Relaxed crystal structures

Cu2TeBr (P4mm), relaxed in r2SCAN:
{"group": "P4mm", "cell": {"a": 3.803, "c": 6.749}, "sites": [["Cu", "2c", 0.5, 0, 0], ["Te", "1a", 0, 0, 0.2527], ["Br", "1b", 0.5, 0.5, 0.7442]]}

Cu2TeBr (I-42d), relaxed in r2SCAN:
{"group": "I-42d", "cell": {"a": 5.804, "c": 11.525}, "sites": [["Te", "4a", 0, 0, 0], ["Br", "4b", 0, 0, 0.5], ["Cu", "8d", 0.2483, 0.25, 0.125]]}

CuCd4Se5 (I-4m2), relaxed in r2SCAN:
{"group": "I-4m2", "cell": {"a": 4.287, "c": 29.343}, "sites": [["Cu", "2a", 0, 0, 0], ["Cd", "4e", 0, 0, 0.1969], ["Cd", "4e", 0, 0, 0.4095], ["Se", "2c", 0, 0.5, 0.25], ["Se", "4f", 0, 0.5, 0.0377], ["Se", "4f", 0, 0.5, 0.6438]]}

CuCd4Se5 (I-4), relaxed in r2SCAN:
{"group": "I-4", "cell": {"a": 9.471, "c": 5.995}, "sites": [["Cu", "2a", 0, 0, 0], ["Cd", "8g", 0.206, 0.398, 0.0026], ["Se", "8g", 0.0916, 0.1866, 0.2288], ["Se", "2d", 0, 0.5, 0.75]]}
